Relaxed surfaces of CP6Ca2Tm6 (Fm-3m)

Miller indices refer to the conventional cell with roughly a = 11.2 Å. A slab's termination, or an adsorbate's site, needn't be the most stable one. Unless it was free, the lattice is the bulk crystal's, which may come from another functional.

A (100) slab (2 C, 4 Ca, 12 P and 12 Tm atoms), relaxed in r2SCAN with the first 15 atoms held:
30
Lattice="7.8958 0 0 0 7.8958 0 0 0 23.9921" pbc="T T F"
P 3.948 0 10.759
Tm 2.198 2.198 10.759
Tm 5.697 2.198 10.759
P 0 3.948 10.759
C 3.948 3.948 10.759
Tm 2.198 5.697 10.759
Tm 5.697 5.697 10.759
Tm 3.948 3.948 13.233
Ca 3.948 0 13.551
P 1.974 1.974 13.551
P 5.922 1.974 13.551
Ca 0 3.948 13.551
P 1.974 5.922 13.551
P 5.922 5.922 13.551
Tm 0 0 13.868
Tm 0 0 7.852
Ca 3.948 0 7.931
Ca 0 3.948 7.931
P 1.947 1.947 8.043
P 5.949 1.947 8.043
P 1.947 5.949 8.043
P 5.949 5.949 8.043
Tm 3.948 3.948 8.225
C 0 0 16.128
Tm 1.704 1.704 16.208
Tm 6.191 1.704 16.208
Tm 1.704 6.191 16.208
Tm 6.191 6.191 16.208
P 3.948 0 16.675
P 0 3.948 16.675
